Relaxed point defects in Sm3TaO7 (C2221)

Each is one defect in a periodic cell, named by the atoms that it adds and removes. Nearby atoms may have rearranged, and its site needn't be the most stable one. Unless it was free, the lattice is the bulk crystal's, which may come from another functional.

Ta in place of one O atom (O41Sm18Ta7, charge +7), loosely relaxed in r2SCAN:
66
Lattice="3.8326 -5.3551 -7.5702 3.8326 5.3551 -7.5702 7.6652 0 7.5702" pbc="T T T"
Sm 7.894 0.007 -11.289
Sm 5.969 -2.819 -9.581
Sm 5.882 2.885 -9.559
O 7.76 -1.38 -9.456
O 11.477 -0.662 -9.533
O 7.648 1.482 -9.472
O 5.156 1.441 -7.852
O 6.137 -4.12 -7.733
Ta 11.531 -0.042 -7.659
O 10.017 1.268 -7.69
O 5.427 -1.391 -7.579
Ta 4.15 -0.093 -7.641
Sm 7.9 -0.01 -7.61
O 10.07 -1.363 -7.381
O 6.167 4.013 -7.355
O 7.713 -1.519 -5.778
O 3.709 0.563 -5.792
O 3.86 -3.98 -5.703
Sm 5.891 -2.876 -5.707
Sm 9.408 -2.83 -5.742
O 11.881 0.034 -5.677
O 7.622 1.437 -5.706
Sm 5.548 2.511 -5.684
Sm 9.569 2.59 -5.732
O 3.737 3.91 -5.626
O 2.639 -1.46 -4.34
O 6.192 4.077 -4.085
O 10.021 -1.363 -4.014
O 5.527 -1.144 -4.045
O 9.162 4.14 -4.041
Sm 7.933 -0.076 -3.914
O 2.007 0.995 -3.906
Ta 7.613 -5.309 -3.815
O 9.969 1.332 -3.842
Ta 4.051 -0.065 -3.742
Ta 11.433 0.023 -3.713
O 6.137 -4.025 -3.619
O 12.78 1.413 -3.565
O 9.054 -3.948 -3.491
O 12.878 -1.304 -3.529
O 4.829 1.601 -3.52
Sm 9.469 2.892 -2.108
O 7.629 -1.392 -1.964
O 3.751 -0.649 -1.952
O 7.716 1.455 -2.01
O 11.5 4.018 -1.973
Sm 5.662 -2.591 -1.887
Sm 5.931 2.928 -1.934
O 11.5 -3.757 -1.761
Sm 9.679 -2.369 -1.817
O 11 -0.177 -1.781
O 5.214 1.32 -0.359
Sm 7.186 0.06 -0.346
O 8.929 -3.901 -0.245
O 9.271 4.032 -0.063
Sm 0.196 -0.064 0.004
Ta 3.769 -0.029 0.031
O 5.301 -1.295 0.147
O 9.921 -0.971 0.346
O 8.07 1.236 1.554
Sm 9.454 -3.274 1.896
O 3.887 0.683 1.865
Ta 9.371 -0.165 2.033
Sm 9.369 3.197 2.006
O 7.887 -1.358 2.073
Sm 7.203 0.233 4.123

Ta in place of one O atom (O41Sm18Ta7, charge -1), loosely relaxed in r2SCAN:
66
Lattice="3.8326 -5.3551 -7.5702 3.8326 5.3551 -7.5702 7.6652 0 7.5702" pbc="T T T"
Sm 7.677 0.04 -11.326
Sm 5.905 2.878 -9.552
Sm 5.66 -2.496 -9.499
O 7.732 -1.422 -9.521
O 11.429 -0.66 -9.476
O 7.653 1.45 -9.415
O 6.25 -4.035 -7.82
O 5.09 1.511 -7.79
O 9.906 1.289 -7.724
Sm 7.808 -0.061 -7.554
Ta 11.416 0.018 -7.599
O 5.574 -1.265 -7.533
O 9.935 -1.339 -7.382
O 6.218 4.075 -7.379
Ta 3.981 -0.003 -7.224
O 3.884 -3.978 -5.73
Sm 9.438 -2.895 -5.685
Sm 5.758 -2.599 -5.701
O 11.484 0.561 -5.658
O 7.722 1.41 -5.675
Sm 5.637 2.488 -5.739
O 3.886 3.967 -5.697
O 7.716 -1.467 -5.623
Sm 9.752 2.494 -5.597
O 2.463 -1.481 -4.194
Ta 3.973 -0.014 -4.172
O 10.265 -1.433 -4.072
O 6.22 4.058 -4.067
O 5.513 -1.329 -3.855
O 13.161 -1.216 -3.874
O 9.163 4.04 -3.925
Ta 7.62 -5.326 -3.838
Sm 7.426 0.021 -3.801
O 2.167 1.148 -3.832
O 5.362 1.354 -3.68
Ta 11.516 -0.021 -3.627
O 13.065 1.283 -3.576
O 6.181 -4.042 -3.549
O 9.123 -4 -3.522
O 10.177 1.36 -3.454
O 7.673 1.484 -1.963
Sm 5.913 2.906 -1.985
Sm 5.62 -2.508 -1.86
O 7.671 -1.372 -1.906
O 3.853 -0.706 -1.927
O 11.512 3.964 -1.859
O 11.482 -3.859 -1.783
Sm 9.727 -2.39 -1.843
O 11.48 -0.694 -1.829
Sm 9.498 2.78 -1.742
O 8.871 -3.934 -0.34
O 5.349 1.317 -0.296
Ta 3.876 -0.015 -0.132
Sm 7.428 0.056 -0.109
Sm 0.394 -0.007 0.006
O 9.774 1.168 0.079
O 9.08 4.1 0.189
O 5.358 -1.305 0.257
O 10.061 -1.432 0.356
Sm 9.426 -3.163 1.838
O 7.776 -1.484 1.945
Ta 9.551 -0.083 1.914
O 3.929 0.596 1.866
O 7.695 1.324 1.919
Sm 9.658 2.827 1.929
Sm 7.318 0.072 3.948

Ta in place of one O atom (O41Sm18Ta7, charge -3), loosely relaxed in r2SCAN:
66
Lattice="3.8326 -5.3551 -7.5702 3.8326 5.3551 -7.5702 7.6652 0 7.5702" pbc="T T T"
Sm 7.594 0.051 -11.329
Sm 5.682 -2.543 -9.545
O 7.742 -1.412 -9.516
O 11.444 -0.653 -9.454
Sm 5.895 2.886 -9.521
O 7.638 1.431 -9.384
O 6.262 -4.055 -7.813
O 5.069 1.505 -7.78
O 9.875 1.273 -7.701
O 5.551 -1.32 -7.567
Ta 11.444 0.051 -7.568
Sm 7.801 -0.069 -7.534
O 9.939 -1.334 -7.372
O 6.228 4.062 -7.354
O 12.916 -1.209 -7.341
Ta 3.986 -0.028 -7.207
O 3.875 -3.96 -5.727
Sm 9.468 -2.928 -5.694
Sm 5.746 -2.601 -5.727
O 11.497 0.656 -5.654
O 7.738 1.405 -5.657
Sm 5.625 2.438 -5.724
O 3.907 3.954 -5.665
O 7.711 -1.488 -5.596
Sm 9.768 2.495 -5.569
Ta 3.932 -0.046 -4.212
O 10.34 -1.419 -4.13
O 6.331 3.985 -4.077
O 2.207 -1.379 -3.987
O 13.194 -1.204 -3.885
O 9.208 4.033 -3.894
O 5.395 -1.421 -3.847
Sm 7.273 0.01 -3.835
O 2.183 1.209 -3.791
Ta 11.569 0.002 -3.64
O 13.136 1.283 -3.595
O 5.261 1.368 -3.625
O 6.191 -4.093 -3.529
O 9.164 -4.019 -3.546
O 10.279 1.416 -3.413
O 7.636 -1.407 -2.012
O 7.672 1.474 -2.015
Sm 5.923 2.914 -1.978
Sm 9.739 -2.375 -1.906
O 3.863 -0.724 -1.903
O 11.516 -0.688 -1.859
O 11.487 -3.86 -1.761
Sm 5.612 -2.546 -1.842
O 11.495 3.953 -1.769
Sm 9.494 2.799 -1.718
O 8.829 -3.886 -0.376
O 5.362 1.303 -0.306
Sm 7.52 0.007 -0.151
Ta 3.903 -0.034 -0.119
Sm 0.399 -0.023 0.043
O 9.807 1.233 0.027
O 9.882 -1.34 0.145
O 5.366 -1.336 0.252
Sm 9.478 -2.966 1.828
O 7.718 -1.437 1.903
Ta 9.539 -0.064 1.874
O 3.952 0.579 1.872
O 7.672 1.318 1.89
Sm 9.658 2.755 1.928
Ta 3.829 0.011 3.748
Sm 7.463 0.017 3.944

Ta in place of one O atom (O41Sm18Ta7, charge +2, atomic moments summing to 0.7 μB), loosely relaxed in r2SCAN:
66
Lattice="3.8326 -5.3551 -7.5702 3.8326 5.3551 -7.5702 7.6652 0 7.5702" pbc="T T T"
Sm 7.877 -0.065 -11.327
Sm 5.66 -2.434 -9.474
O 11.449 -0.671 -9.494
O 7.617 1.436 -9.466
Sm 5.875 2.896 -9.513
O 7.755 -1.455 -9.408
O 6.275 -3.991 -7.839
O 9.962 1.299 -7.787
O 5.042 1.506 -7.774
Ta 11.47 0.036 -7.634
Ta 3.939 -0.015 -7.496
Sm 7.893 -0.044 -7.547
O 5.434 -1.266 -7.382
O 10.033 -1.336 -7.356
O 6.15 4.116 -7.369
O 3.91 -3.982 -5.666
Sm 9.504 -2.915 -5.715
Sm 5.941 -2.839 -5.688
O 11.535 0.551 -5.688
O 7.679 1.458 -5.739
Sm 5.607 2.563 -5.743
O 3.774 3.878 -5.69
O 7.797 -1.471 -5.588
Sm 9.741 2.478 -5.643
O 10.811 -1.713 -4.28
O 2.448 -1.413 -4.136
O 5.405 -1.309 -4.032
O 9.158 4.001 -3.967
O 6.166 4.07 -4.043
Ta 3.95 -0.003 -3.873
O 2.384 1.342 -3.929
Sm 7.468 0.091 -3.814
Ta 7.655 5.344 -3.805
O 13.314 -0.92 -3.728
Ta 11.465 0.019 -3.692
O 5.351 1.363 -3.678
O 6.228 -4.037 -3.552
O 9.812 1.036 -3.589
O 9.125 -4.034 -3.546
O 12.598 1.571 -3.507
O 7.658 -1.407 -1.984
Sm 5.591 -2.512 -1.916
Sm 9.706 -2.474 -1.856
O 3.814 -0.68 -1.928
O 7.67 1.453 -1.87
Sm 5.932 2.878 -1.915
O 11.47 3.956 -1.869
O 11.529 -3.874 -1.85
O 11.34 -0.682 -1.841
Sm 9.535 2.691 -1.727
O 9.003 -3.955 -0.293
O 5.35 1.285 -0.261
Ta 3.838 0.006 -0.061
Sm 7.418 -0.043 -0.102
Sm 0.19 -0.036 0.005
O 9.166 4.126 0.107
O 5.327 -1.33 0.232
O 9.914 1.255 0.163
O 9.998 -1.389 0.352
Sm 9.451 -3.139 1.906
O 7.829 -1.433 1.948
Ta 9.628 -0.03 1.925
O 3.863 0.608 1.871
O 7.79 1.24 1.896
Sm 9.33 3.05 2.063
Sm 7.287 0.012 3.934

Ta in place of one O atom (O41Sm18Ta7, charge +4, atomic moments summing to 0.8 μB), loosely relaxed in r2SCAN:
66
Lattice="3.8326 -5.3551 -7.5702 3.8326 5.3551 -7.5702 7.6652 0 7.5702" pbc="T T T"
Sm 7.868 -0.066 -11.315
O 11.479 -0.69 -9.491
O 7.608 1.438 -9.462
Sm 5.858 2.891 -9.502
Sm 5.66 -2.416 -9.446
O 7.748 -1.459 -9.405
O 6.245 -3.982 -7.826
O 9.987 1.299 -7.786
O 5.113 1.467 -7.707
Ta 11.484 0.03 -7.636
Ta 4.001 -0.037 -7.547
Sm 7.882 -0.037 -7.543
O 10.05 -1.34 -7.358
O 5.485 -1.243 -7.378
O 6.112 4.13 -7.39
Sm 5.941 -2.872 -5.683
Sm 9.499 -2.892 -5.711
O 11.55 0.518 -5.683
O 7.696 1.471 -5.733
Sm 9.738 2.482 -5.656
Sm 5.642 2.629 -5.732
O 3.769 3.883 -5.676
O 3.912 -3.987 -5.649
O 7.795 -1.475 -5.579
O 10.787 -1.724 -4.234
O 2.408 -1.341 -4.153
O 2.439 1.274 -4.113
O 5.386 -1.314 -4.042
O 9.179 4.002 -3.966
O 6.175 4.071 -4.022
Ta 3.998 -0.036 -3.784
Sm 7.521 0.09 -3.83
Ta 7.664 5.344 -3.784
O 13.289 -0.925 -3.696
Ta 11.451 0.027 -3.714
O 5.33 1.335 -3.726
O 9.801 1.045 -3.605
O 6.241 -4.039 -3.548
O 9.127 -4.034 -3.54
O 12.586 1.578 -3.505
O 7.648 -1.402 -1.965
O 11.542 -3.868 -1.883
Sm 5.594 -2.555 -1.905
Sm 9.694 -2.488 -1.855
O 3.766 -0.671 -1.944
O 7.658 1.451 -1.868
Sm 5.927 2.899 -1.909
O 11.456 3.949 -1.871
O 11.286 -0.635 -1.811
Sm 9.503 2.73 -1.773
O 9.038 -3.969 -0.273
O 5.294 1.297 -0.292
Sm 7.251 -0.023 -0.165
Sm 0.122 -0.031 0.004
Ta 3.786 0.021 -0.016
O 9.19 4.122 0.097
O 5.274 -1.332 0.218
O 9.986 1.233 0.28
O 10.135 -1.417 0.44
O 7.89 -1.402 1.849
Sm 9.471 -3.165 1.923
Ta 9.568 -0.052 1.865
O 3.857 0.605 1.874
O 7.827 1.211 1.859
Sm 9.329 3.084 2.058
Sm 7.281 0.023 3.956

Ta in place of one O atom (O41Sm18Ta7, charge +6, atomic moments summing to 0.6 μB), loosely relaxed in r2SCAN:
66
Lattice="3.8326 -5.3551 -7.5702 3.8326 5.3551 -7.5702 7.6652 0 7.5702" pbc="T T T"
Ta 11.44 0.024 -11.356
Sm 7.87 -0.054 -11.315
O 7.719 -1.453 -9.454
O 11.464 -0.695 -9.506
O 7.617 1.433 -9.476
Sm 5.874 2.866 -9.521
Sm 5.669 -2.466 -9.449
O 6.189 -4.046 -7.833
O 9.954 1.266 -7.764
Ta 11.472 0.013 -7.656
O 5.21 1.427 -7.719
Ta 4.061 -0.042 -7.633
Sm 7.859 -0.032 -7.567
O 10.07 -1.375 -7.354
O 5.463 -1.29 -7.387
O 6.165 4.075 -7.395
O 3.886 -4.035 -5.686
Sm 5.896 -2.88 -5.693
Sm 9.435 -2.817 -5.677
O 7.721 -1.499 -5.684
O 11.554 0.408 -5.68
O 7.76 1.43 -5.697
Sm 9.731 2.496 -5.681
Sm 5.732 2.584 -5.698
O 3.859 3.869 -5.681
O 2.552 -1.368 -4.257
O 2.509 1.152 -4.194
O 10.022 -1.357 -3.982
O 5.429 -1.338 -4.028
O 6.17 4.072 -4.026
O 9.148 4.069 -4.012
O 13.033 -1.169 -3.799
Sm 7.829 -0.019 -3.832
Ta 11.428 0.032 -3.764
Ta 4.098 -0.072 -3.692
O 5.329 1.342 -3.689
O 6.159 -4.053 -3.564
O 9.933 1.291 -3.596
O 9.06 -3.996 -3.481
O 12.708 1.468 -3.519
O 11.491 -3.832 -1.876
Sm 5.613 -2.58 -1.875
O 7.613 -1.374 -1.886
O 3.815 -0.675 -1.921
O 7.703 1.464 -1.863
Sm 5.909 2.885 -1.923
Sm 9.445 2.88 -1.939
O 11.494 3.968 -1.944
Sm 9.653 -2.431 -1.811
O 11.369 -0.631 -1.814
O 5.25 1.32 -0.306
O 8.901 -3.88 -0.242
Sm 7.174 0.046 -0.207
Sm 0.219 -0.063 -0.02
Ta 3.782 0.022 0.037
O 9.261 4.192 0.034
O 5.276 -1.31 0.244
O 10.208 -1.357 0.527
O 10.143 1.142 0.482
Sm 9.493 -3.231 1.907
O 7.939 -1.35 1.904
Ta 9.483 -0.114 1.934
O 3.845 0.674 1.885
O 7.877 1.191 1.92
Sm 9.515 3.032 1.898
Sm 7.164 0.115 4.017

Ta in place of one O atom (O41Sm18Ta7, charge -2, atomic moments summing to 0.7 μB), loosely relaxed in r2SCAN:
66
Lattice="3.8326 -5.3551 -7.5702 3.8326 5.3551 -7.5702 7.6652 0 7.5702" pbc="T T T"
Sm 7.668 0.027 -11.339
Sm 5.668 -2.511 -9.524
O 7.734 -1.422 -9.518
O 11.428 -0.651 -9.469
Sm 5.909 2.886 -9.547
O 7.651 1.44 -9.413
O 6.257 -4.036 -7.816
O 5.076 1.524 -7.792
O 9.901 1.288 -7.722
Sm 7.804 -0.064 -7.552
Ta 11.43 0.024 -7.586
O 5.57 -1.271 -7.547
O 9.933 -1.332 -7.375
O 6.22 4.078 -7.379
Ta 3.992 -0.003 -7.192
O 3.88 -3.972 -5.729
Sm 9.446 -2.906 -5.686
Sm 5.745 -2.584 -5.713
O 11.489 0.598 -5.658
O 7.729 1.406 -5.673
Sm 5.643 2.473 -5.735
O 3.898 3.964 -5.697
O 7.712 -1.473 -5.618
Sm 9.757 2.489 -5.59
Ta 3.971 -0.012 -4.216
O 2.396 -1.457 -4.12
O 10.285 -1.431 -4.089
O 6.216 4.063 -4.057
O 5.483 -1.34 -3.859
O 13.174 -1.212 -3.888
O 9.158 4.03 -3.915
Ta 7.626 -5.328 -3.832
Sm 7.389 0.02 -3.808
O 2.198 1.176 -3.798
O 5.347 1.367 -3.657
O 6.185 -4.04 -3.555
Ta 11.539 -0.021 -3.631
O 13.081 1.286 -3.579
O 9.128 -4.005 -3.525
O 10.2 1.366 -3.445
O 7.673 1.482 -1.977
Sm 5.918 2.909 -1.981
Sm 5.616 -2.516 -1.859
Sm 9.736 -2.38 -1.854
O 7.662 -1.388 -1.942
O 3.868 -0.714 -1.917
O 11.484 -3.859 -1.778
O 11.496 -0.696 -1.841
O 11.506 3.96 -1.833
Sm 9.508 2.766 -1.722
O 8.87 -3.924 -0.344
O 5.352 1.318 -0.296
Ta 3.886 -0.02 -0.132
Sm 7.451 0.037 -0.12
Sm 0.397 -0.014 0.017
O 9.785 1.183 0.051
O 9.068 4.1 0.205
O 9.999 -1.407 0.288
O 5.361 -1.318 0.253
Sm 9.438 -3.105 1.842
O 7.742 -1.475 1.946
Ta 9.517 -0.074 1.907
O 3.946 0.573 1.868
O 7.67 1.312 1.917
Sm 9.677 2.767 1.928
Sm 7.341 0.052 3.949

Ta in place of one Sm atom (O42Sm17Ta7, charge +2), loosely relaxed in r2SCAN:
66
Lattice="3.8326 -5.3551 -7.5702 3.8326 5.3551 -7.5702 7.6652 0 7.5702" pbc="T T T"
Sm 7.396 -0.104 -11.444
O 11.521 -0.74 -9.466
O 7.922 1.776 -9.492
Sm 5.906 2.899 -9.53
Sm 5.602 -2.479 -9.4
O 7.641 -1.325 -9.442
O 10.101 1.43 -7.967
O 5.336 1.257 -7.886
O 6.112 -4.022 -7.686
Ta 3.86 -0.007 -7.574
Ta 11.579 -0.043 -7.581
Sm 7.828 -0.003 -7.533
O 9.908 -1.191 -7.372
O 6.166 4.035 -7.33
O 5.118 -1.431 -7.213
O 3.843 -3.998 -5.656
Sm 9.427 -2.834 -5.712
O 7.578 -1.442 -5.673
O 3.867 0.668 -5.686
O 11.458 0.674 -5.719
O 7.687 1.393 -5.657
Sm 5.623 2.481 -5.718
Sm 9.73 2.476 -5.684
O 3.805 3.865 -5.705
Sm 5.836 -2.869 -5.54
O 2.586 -1.404 -4.151
O 10.055 -1.304 -4.04
O 13.003 -1.316 -4.02
O 9.149 4.037 -4.036
O 6.17 4.123 -4.037
Ta 3.77 0.046 -3.753
Ta 11.484 0.005 -3.792
Ta 7.684 5.324 -3.772
Sm 7.418 -0.023 -3.736
O 9.238 -4.081 -3.619
O 5.389 1.259 -3.614
O 13.061 1.278 -3.586
O 2.404 1.37 -3.562
O 5.372 -1.425 -3.505
O 10.169 1.402 -3.538
O 6.492 -3.866 -3.23
O 11.507 -3.877 -1.908
Sm 9.723 -2.509 -1.941
O 11.529 -0.668 -1.904
O 3.481 -0.367 -1.885
O 7.66 1.42 -1.901
Sm 9.473 2.83 -1.866
Sm 5.868 2.871 -1.916
O 11.52 3.962 -1.916
Ta 5.769 -2.621 -1.829
O 7.52 -1.589 -1.831
O 9.139 -4.083 -0.285
O 5.225 -1.459 -0.177
O 5.205 1.347 -0.235
O 9.995 1.291 -0.208
Sm 0.22 0.012 -0.018
Ta 3.782 0.038 -0.023
Sm 7.866 -0.017 0.005
O 9.93 -1.293 0.148
O 9.02 3.951 0.28
Sm 9.463 -2.875 1.819
O 7.641 -1.469 1.876
O 3.772 0.654 1.926
O 7.625 1.387 1.854
Sm 9.699 2.433 1.91
Sm 7.424 0.024 3.77

Ta in place of one Sm atom (O42Sm17Ta7, charge +1, atomic moments summing to 0.8 μB), loosely relaxed in r2SCAN:
66
Lattice="3.8326 -5.3551 -7.5702 3.8326 5.3551 -7.5702 7.6652 0 7.5702" pbc="T T T"
Sm 7.404 -0.096 -11.422
Ta 11.491 0.001 -11.34
O 11.525 -0.756 -9.453
O 7.921 1.717 -9.538
Sm 5.938 2.901 -9.525
Sm 5.614 -2.493 -9.388
O 7.646 -1.331 -9.429
O 5.333 1.262 -7.888
O 10.03 1.397 -7.885
O 6.091 -4.019 -7.673
Ta 3.859 0.001 -7.562
Ta 11.566 -0.041 -7.583
Sm 7.876 0.017 -7.539
O 9.917 -1.216 -7.368
O 6.147 4.039 -7.337
O 5.107 -1.425 -7.208
O 3.834 -3.998 -5.656
Sm 9.434 -2.843 -5.711
O 7.6 -1.445 -5.692
O 3.863 0.678 -5.689
O 11.473 0.672 -5.708
O 7.672 1.395 -5.651
Sm 5.613 2.485 -5.717
Sm 9.713 2.48 -5.668
O 3.808 3.873 -5.699
Sm 5.836 -2.857 -5.538
O 2.546 -1.387 -4.16
O 10.066 -1.302 -4.045
O 13.012 -1.309 -4.011
O 9.168 4.044 -4.018
O 6.165 4.119 -4.032
Ta 11.494 0.009 -3.787
Ta 3.786 0.017 -3.73
Sm 7.378 -0.036 -3.749
O 9.241 -4.068 -3.612
O 5.385 -1.401 -3.642
O 5.381 1.277 -3.607
O 13.065 1.284 -3.585
O 2.433 1.387 -3.553
O 10.183 1.412 -3.53
O 6.486 -3.88 -3.259
O 11.501 -3.878 -1.906
Sm 9.722 -2.497 -1.948
O 7.511 -1.593 -1.854
O 11.527 -0.667 -1.901
O 3.498 -0.41 -1.896
O 7.665 1.417 -1.908
Sm 9.47 2.844 -1.865
Sm 5.873 2.871 -1.921
O 11.53 3.955 -1.917
Ta 5.763 -2.634 -1.8
O 9.094 -4.058 -0.305
O 5.206 -1.435 -0.216
O 9.984 1.294 -0.204
O 5.217 1.36 -0.234
Sm 0.261 0.005 -0.015
Ta 3.811 0.032 -0.001
Sm 7.859 -0.019 -0.01
O 9.925 -1.289 0.147
O 9.013 3.96 0.3
Sm 9.453 -2.879 1.814
O 7.632 -1.473 1.86
O 3.813 0.641 1.931
O 7.636 1.377 1.852
Sm 9.71 2.435 1.929
Sm 7.404 0.012 3.772
